Relaxed structures from a DFT study of the step N-H* + HfCp(NMe2)3 → N-Hf(C5H5)(NMe2)2* + HNMe2 on β-Si3N4(0001) with 6.0 NH2 and 6.0 NH per nm²

They can include metastable forms, forms that only their symmetry keeps from distorting, and reference structures, such as a clean host or a free molecule. Many lattices were held, and may come from another functional. Learned potentials proposed many of the starting structures, and made any amorphous part.

A slab (9 C, 61 H, 1 Hf, 71 N and 45 Si atoms), relaxed in r2SCAN+rVV10 with the first 60 atoms held:
187
Lattice="13.1581 0 0 -6.5791 11.3953 0 0 0 23" pbc="T T F"
H 10.907 0.976 4.75
H 6.859 1.361 4.75
H 1.971 1.461 4.75
H 4.328 4.775 4.75
H 0.28 5.159 4.75
H 8.55 5.26 4.75
H -2.251 8.573 4.75
H 6.859 8.958 4.75
H 1.971 9.058 4.75
H 4.546 1.866 5.11
H -0.657 2.727 5.11
H 9.269 3.005 5.109
H -2.033 5.664 5.11
H 5.922 6.525 5.11
H 2.689 6.803 5.109
H 4.546 9.463 5.11
H -0.657 10.323 5.11
H -3.89 10.602 5.109
N 8.772 0 5.947
Si 10.487 0.212 5.947
Si 7.731 1.379 5.947
Si 1.52 2.207 5.947
N -0.203 2.392 5.947
N 4.609 2.426 5.947
N 8.752 2.779 5.947
N 2.193 3.798 5.947
Si 3.908 4.011 5.947
Si 1.152 5.177 5.947
Si 8.099 6.006 5.947
N -1.97 6.225 5.947
N 6.376 6.191 5.947
N 2.173 6.577 5.947
N -4.386 7.597 5.947
Si -2.672 7.809 5.947
Si 7.731 8.975 5.947
Si 1.52 9.804 5.947
N -0.203 9.989 5.947
N 4.609 10.023 5.947
N -4.406 10.375 5.947
N 4.386 0 7.399
N 10.985 1.02 7.399
N 1.97 1.372 7.399
N 6.783 1.406 7.399
Si 5.059 1.591 7.399
Si -1.152 2.42 7.399
Si 9.251 3.586 7.399
N -2.193 3.799 7.399
N 4.406 4.818 7.399
N 0.203 5.205 7.399
N 8.549 5.171 7.399
Si -1.52 5.389 7.399
Si 5.427 6.218 7.399
Si 2.672 7.384 7.399
N 4.386 7.597 7.399
N -2.173 8.617 7.399
N 1.97 8.969 7.399
N 6.782 9.003 7.399
Si 5.059 9.188 7.399
Si -1.152 10.017 7.399
Si -3.908 11.183 7.399
Si 10.491 0.199 8.847
N -0.216 2.393 8.841
N 4.616 2.413 8.844
N 8.761 2.791 8.843
N -1.962 6.211 8.843
N 6.358 6.191 8.845
N 2.179 6.596 8.849
Si -2.665 7.796 8.849
Si 7.737 8.987 8.85
N -0.219 9.985 8.844
N 4.613 10.007 8.845
N -4.4 10.389 8.844
Si 7.739 1.389 8.852
Si 1.507 2.208 8.851
N 2.193 3.8 8.881
Si 3.914 3.997 8.85
Si 1.161 5.192 8.85
Si 8.084 6.006 8.851
N -4.387 7.597 8.88
Si 1.506 9.801 8.864
N 2.192 11.393 8.879
N 10.994 1.001 10.294
N 1.953 1.376 10.305
N 6.796 1.426 10.304
Si 5.078 1.585 10.303
Si -1.161 2.406 10.299
Si 9.249 3.601 10.303
N 4.41 4.799 10.306
N 0.218 5.224 10.305
N 8.53 5.173 10.303
Si -1.503 5.381 10.301
Si 5.413 6.206 10.305
Si 2.658 7.408 10.313
N -2.168 8.597 10.302
N 1.941 8.977 10.334
N 6.79 9.016 10.303
Si 5.069 9.183 10.306
Si -1.164 10.005 10.303
Si -3.911 11.198 10.304
N 4.385 -0.001 10.391
N -2.19 3.796 10.389
N 4.38 7.595 10.404
N -0.153 2.425 11.679
N 4.563 2.446 11.686
N 8.758 2.733 11.687
N -2.024 6.241 11.68
N 6.42 6.22 11.685
N 2.18 6.519 11.702
N -0.168 10.035 11.686
N 4.551 10.05 11.687
N -4.401 10.317 11.685
Si 10.472 0.238 11.757
Si 7.726 1.375 11.769
Si 1.538 2.207 11.768
Si 3.902 4.016 11.766
Si 1.142 5.154 11.767
Si 8.114 6.002 11.766
Si -2.687 7.812 11.756
Si 7.726 8.955 11.758
Si 1.526 9.823 11.815
N 8.771 0.013 11.919
N 2.196 3.797 11.937
N 8.768 7.592 11.924
H 2.977 6.423 12.336
H 4.155 1.812 12.374
H 9.518 2.668 12.368
H -0.498 3.103 12.359
H -2.449 5.608 12.359
H 6.085 6.903 12.366
H 4.158 9.421 12.385
H -3.639 10.265 12.363
H -0.516 10.725 12.352
H 1.753 8.008 13.092
N 10.913 1.146 13.151
N 6.737 1.303 13.178
N 2.095 1.372 13.175
N 4.358 4.923 13.167
N 0.126 5.073 13.16
N 8.675 5.175 13.175
N -2.229 8.701 13.161
N 6.72 8.899 13.169
H 1.786 0.418 13.302
H 11.898 1.352 13.253
H 6.077 2.049 13.348
H 8.385 4.215 13.303
H 5.346 5.119 13.269
H -0.553 5.808 13.304
H -1.236 8.867 13.264
N 1.924 9.002 13.282
H 6.08 9.677 13.27
H 10.544 0.686 13.98
H 7.216 1.014 14.022
H 2.028 1.903 14.034
H 3.959 4.587 14.034
H 0.567 4.783 14.021
H 8.603 5.707 14.032
H -2.634 8.363 14.025
H 7.251 8.762 14.021
H 2.227 6.257 14.351
H -0.767 10.377 14.43
H 4.598 7.194 15.135
H 5.669 11.208 15.231
C 2.423 6.762 15.283
Hf 2.216 9.309 15.303
H 5.301 9.485 15.385
C -0.742 10.508 15.508
H 5.468 0.129 15.718
C 3.677 7.266 15.7
N 3.649 10.758 15.693
C 5.068 10.471 15.79
H 10.582 1.448 15.869
H -1.461 9.805 15.964
N 0.595 10.323 16.026
H 8.911 0.94 16.166
H 0.409 6.847 16.233
C 9.955 0.655 16.306
C 1.466 7.076 16.272
H 5.419 10.501 16.837
C 3.495 7.888 16.961
C 2.131 7.767 17.314
H 10.172 0.645 17.388
C 0.63 10.662 17.438
H 4.26 8.375 17.549
H 6.921 0.317 17.598
H 1.634 10.538 17.858
H -0.063 10.038 18.028
H 1.673 8.142 18.218

A slab (9 C, 61 H, 1 Hf, 71 N and 45 Si atoms), relaxed in rev-vdW-DF2 with the first 60 atoms held:
187
Lattice="13.1581 0 0 -6.5791 11.3953 0 0 0 23" pbc="T T F"
H 10.907 0.976 4.75
H 6.859 1.361 4.75
H 1.971 1.461 4.75
H 4.328 4.775 4.75
H 0.28 5.159 4.75
H 8.55 5.26 4.75
H -2.251 8.573 4.75
H 6.859 8.958 4.75
H 1.971 9.058 4.75
H 4.546 1.866 5.11
H -0.657 2.727 5.11
H 9.269 3.005 5.109
H -2.033 5.664 5.11
H 5.922 6.525 5.11
H 2.689 6.803 5.109
H 4.546 9.463 5.11
H -0.657 10.323 5.11
H -3.89 10.602 5.109
N 8.772 0 5.947
Si 10.487 0.212 5.947
Si 7.731 1.379 5.947
Si 1.52 2.207 5.947
N -0.203 2.392 5.947
N 4.609 2.426 5.947
N 8.752 2.779 5.947
N 2.193 3.798 5.947
Si 3.908 4.011 5.947
Si 1.152 5.177 5.947
Si 8.099 6.006 5.947
N -1.97 6.225 5.947
N 6.376 6.191 5.947
N 2.173 6.577 5.947
N -4.386 7.597 5.947
Si -2.672 7.809 5.947
Si 7.731 8.975 5.947
Si 1.52 9.804 5.947
N -0.203 9.989 5.947
N 4.609 10.023 5.947
N -4.406 10.375 5.947
N 4.386 0 7.399
N 10.985 1.02 7.399
N 1.97 1.372 7.399
N 6.783 1.406 7.399
Si 5.059 1.591 7.399
Si -1.152 2.42 7.399
Si 9.251 3.586 7.399
N -2.193 3.799 7.399
N 4.406 4.818 7.399
N 0.203 5.205 7.399
N 8.549 5.171 7.399
Si -1.52 5.389 7.399
Si 5.427 6.218 7.399
Si 2.672 7.384 7.399
N 4.386 7.597 7.399
N -2.173 8.617 7.399
N 1.97 8.969 7.399
N 6.782 9.003 7.399
Si 5.059 9.188 7.399
Si -1.152 10.017 7.399
Si -3.908 11.183 7.399
Si 10.493 0.205 8.863
Si 7.732 1.388 8.868
Si 1.512 2.203 8.867
N -0.215 2.394 8.853
N 4.614 2.412 8.856
N 8.763 2.789 8.855
N 2.193 3.801 8.9
Si 3.917 4.004 8.867
Si 1.154 5.191 8.867
Si 8.088 6 8.867
N -1.963 6.21 8.855
N 6.359 6.193 8.858
N 2.18 6.596 8.862
N -4.387 7.597 8.899
Si -2.663 7.802 8.865
Si 7.73 8.986 8.866
Si 1.511 9.795 8.881
N -0.218 9.987 8.856
N 4.611 10.006 8.857
N -4.399 10.388 8.856
N 2.192 11.392 8.899
N 11 0.998 10.323
N 1.95 1.372 10.334
N 6.794 1.433 10.333
Si 5.07 1.591 10.329
Si -1.151 2.407 10.325
Si 9.248 3.591 10.329
N 4.415 4.797 10.335
N 0.217 5.23 10.335
N 8.526 5.168 10.332
Si -1.509 5.387 10.327
Si 5.421 6.209 10.331
Si 2.654 7.399 10.342
N -2.162 8.594 10.331
N 6.788 9.022 10.332
Si 5.061 9.189 10.332
Si -1.154 10.007 10.33
Si -3.913 11.189 10.329
N -2.189 3.795 10.412
N 4.379 7.595 10.429
N 1.935 8.974 10.367
N -2.194 11.394 10.414
N -0.158 2.427 11.726
N 4.56 2.438 11.732
N 8.765 2.736 11.734
N -2.024 6.233 11.728
N 6.415 6.223 11.733
N -0.174 10.04 11.736
N 4.548 10.044 11.735
N -4.396 10.319 11.733
Si 10.476 0.244 11.801
Si 7.717 1.378 11.813
Si 1.541 2.199 11.811
Si 3.908 4.021 11.81
Si 1.134 5.156 11.813
Si 8.116 5.993 11.81
N 2.184 6.525 11.755
Si -2.682 7.816 11.799
Si 7.718 8.956 11.801
Si 1.527 9.818 11.864
N 8.77 0.015 11.968
N 2.196 3.798 11.987
N 8.768 7.591 11.972
H 4.125 1.796 12.412
H 9.546 2.65 12.407
H -0.496 3.134 12.397
H -2.477 5.592 12.398
H 2.998 6.41 12.381
H 6.087 6.934 12.405
H 4.129 9.404 12.423
H -3.613 10.247 12.402
H -0.518 10.756 12.393
N 10.909 1.166 13.203
N 6.717 1.298 13.23
N 2.116 1.363 13.227
N 4.361 4.94 13.219
N 0.106 5.058 13.213
N 8.694 5.165 13.227
H 1.766 7.994 13.154
N -2.23 8.72 13.212
N 6.702 8.885 13.219
H 11.901 1.387 13.302
H 5.357 5.147 13.315
H -1.229 8.899 13.308
N 1.928 8.998 13.349
H 6.049 9.666 13.319
H 1.814 0.396 13.351
H 6.042 2.045 13.389
H 8.412 4.193 13.354
H -0.587 5.793 13.354
H 10.542 0.695 14.038
H 7.214 1.034 14.083
H 2.038 1.899 14.092
H 3.965 4.589 14.093
H 0.562 4.78 14.081
H 8.613 5.703 14.092
H -2.631 8.366 14.082
H 7.243 8.751 14.077
H 2.23 6.256 14.438
H -0.781 10.388 14.519
H 4.615 7.215 15.203
H 5.682 11.268 15.346
C 2.431 6.773 15.372
Hf 2.217 9.325 15.379
H 5.32 9.526 15.467
C -0.755 10.509 15.606
H 5.442 0.133 15.829
C 3.691 7.287 15.778
N 3.648 10.792 15.772
C 5.073 10.512 15.887
H 10.566 1.496 15.955
H -1.474 9.79 16.061
N 0.588 10.332 16.126
H 8.885 0.969 16.242
H 0.411 6.856 16.339
C 9.939 0.69 16.389
C 1.476 7.091 16.369
H 5.412 10.528 16.948
C 3.514 7.918 17.041
C 2.148 7.793 17.406
H 10.151 0.679 17.482
C 0.618 10.665 17.544
H 4.288 8.41 17.629
H 6.893 0.325 17.707
H 1.629 10.55 17.969
H -0.076 10.028 18.134
H 1.692 8.17 18.32

A slab (9 C, 61 H, 1 Hf, 71 N and 45 Si atoms), relaxed in PBEsol with the first 60 atoms held:
187
Lattice="13.1581 0 0 -6.5791 11.3953 0 0 0 23" pbc="T T F"
H 10.907 0.976 4.75
H 6.859 1.361 4.75
H 1.971 1.461 4.75
H 4.328 4.775 4.75
H 0.28 5.159 4.75
H 8.55 5.26 4.75
H -2.251 8.573 4.75
H 6.859 8.958 4.75
H 1.971 9.058 4.75
H 4.546 1.866 5.11
H -0.657 2.727 5.11
H 9.269 3.005 5.109
H -2.033 5.664 5.11
H 5.922 6.525 5.11
H 2.689 6.803 5.109
H 4.546 9.463 5.11
H -0.657 10.323 5.11
H -3.89 10.602 5.109
N 8.772 0 5.947
Si 10.487 0.212 5.947
Si 7.731 1.379 5.947
Si 1.52 2.207 5.947
N -0.203 2.392 5.947
N 4.609 2.426 5.947
N 8.752 2.779 5.947
N 2.193 3.798 5.947
Si 3.908 4.011 5.947
Si 1.152 5.177 5.947
Si 8.099 6.006 5.947
N -1.97 6.225 5.947
N 6.376 6.191 5.947
N 2.173 6.577 5.947
N -4.386 7.597 5.947
Si -2.672 7.809 5.947
Si 7.731 8.975 5.947
Si 1.52 9.804 5.947
N -0.203 9.989 5.947
N 4.609 10.023 5.947
N -4.406 10.375 5.947
N 4.386 0 7.399
N 10.985 1.02 7.399
N 1.97 1.372 7.399
N 6.783 1.406 7.399
Si 5.059 1.591 7.399
Si -1.152 2.42 7.399
Si 9.251 3.586 7.399
N -2.193 3.799 7.399
N 4.406 4.818 7.399
N 0.203 5.205 7.399
N 8.549 5.171 7.399
Si -1.52 5.389 7.399
Si 5.427 6.218 7.399
Si 2.672 7.384 7.399
N 4.386 7.597 7.399
N -2.173 8.617 7.399
N 1.97 8.969 7.399
N 6.782 9.003 7.399
Si 5.059 9.188 7.399
Si -1.152 10.017 7.399
Si -3.908 11.183 7.399
N -0.214 2.397 8.848
N 4.609 2.413 8.85
N 8.764 2.785 8.849
N -1.968 6.211 8.85
N 4.607 10.008 8.85
N -4.398 10.384 8.85
Si 10.491 0.207 8.857
Si 7.732 1.386 8.861
Si 1.512 2.204 8.86
N 2.192 3.801 8.899
Si 3.915 4.005 8.86
Si 1.153 5.19 8.861
Si 8.09 6.001 8.861
N 6.362 6.196 8.851
N 2.181 6.592 8.857
N -4.387 7.596 8.898
Si -2.663 7.803 8.858
Si 7.731 8.985 8.859
Si 1.512 9.796 8.875
N -0.215 9.99 8.851
N 2.192 11.393 8.897
N 11.008 1 10.312
N 1.947 1.364 10.32
N 6.787 1.438 10.318
Si 5.063 1.593 10.321
Si -1.149 2.413 10.319
Si 9.249 3.584 10.321
N 4.422 4.801 10.32
N 0.21 5.237 10.322
N 8.523 5.158 10.318
Si -1.517 5.388 10.32
Si 5.424 6.215 10.321
Si 2.658 7.394 10.333
N -2.154 8.597 10.317
N 6.782 9.027 10.317
Si 5.055 9.188 10.32
Si -1.15 10.012 10.321
Si -3.91 11.184 10.321
N 4.385 -0.001 10.407
N -2.19 3.795 10.405
N 4.38 7.595 10.418
N 1.936 8.967 10.354
N -0.156 2.442 11.72
N 4.541 2.437 11.723
N 8.777 2.718 11.725
N -2.044 6.229 11.72
N 6.419 6.242 11.723
N 2.192 6.52 11.747
N 4.533 10.038 11.723
N -0.168 10.052 11.727
N -4.382 10.306 11.722
Si 10.471 0.242 11.78
Si 7.717 1.368 11.787
Si 1.542 2.205 11.787
Si 3.9 4.026 11.786
Si 1.134 5.157 11.79
Si 8.119 5.997 11.785
Si -2.688 7.82 11.776
Si 7.718 8.953 11.777
Si 1.533 9.813 11.844
N 8.77 0.01 11.949
N 2.193 3.801 11.968
N 8.767 7.591 11.956
H -2.579 5.596 12.349
H 3.029 6.345 12.342
H -0.46 10.837 12.343
H 4.019 1.802 12.359
H 9.586 2.565 12.362
H -0.448 3.213 12.353
H 6.138 7.017 12.354
H 4.041 9.403 12.372
H -3.567 10.158 12.35
H 1.845 7.975 13.083
N -2.231 8.767 13.147
H -1.239 9.033 13.143
H 1.916 0.345 13.19
N 10.906 1.183 13.161
N 2.148 1.343 13.163
N 6.68 1.271 13.165
H 11.89 1.466 13.197
H 5.944 1.977 13.242
H 8.498 4.141 13.195
N 4.358 4.982 13.156
N 0.076 5.051 13.155
N 8.723 5.141 13.164
H 5.345 5.263 13.162
H -0.676 5.746 13.198
N 6.672 8.872 13.162
H 5.959 9.61 13.18
N 1.964 8.985 13.308
H 10.591 0.709 14.019
H 7.182 8.817 14.046
H 7.141 1.061 14.053
H 2.018 1.805 14.063
H 4.043 4.632 14.063
H 0.503 4.856 14.059
H 8.591 5.606 14.062
H -2.533 8.406 14.053
H 2.211 6.271 14.394
H -0.778 10.366 14.487
H 4.61 7.225 15.116
C 2.43 6.789 15.329
Hf 2.229 9.318 15.334
H 5.674 11.266 15.262
H 5.324 9.522 15.392
C -0.736 10.491 15.577
C 3.696 7.299 15.711
N 3.655 10.78 15.719
H 5.466 0.118 15.8
C 5.074 10.509 15.815
H 10.533 1.487 15.884
H -1.456 9.78 16.043
N 0.603 10.312 16.082
H 8.878 0.916 16.249
C 9.946 0.662 16.345
H 0.429 6.88 16.332
C 1.496 7.111 16.342
H 5.428 10.529 16.872
C 3.544 7.936 16.97
H 10.211 0.659 17.428
C 2.187 7.815 17.36
H 4.331 8.436 17.538
C 0.65 10.642 17.491
H 6.917 0.301 17.661
H 1.67 10.54 17.903
H -0.03 10 18.095
H 1.745 8.205 18.279
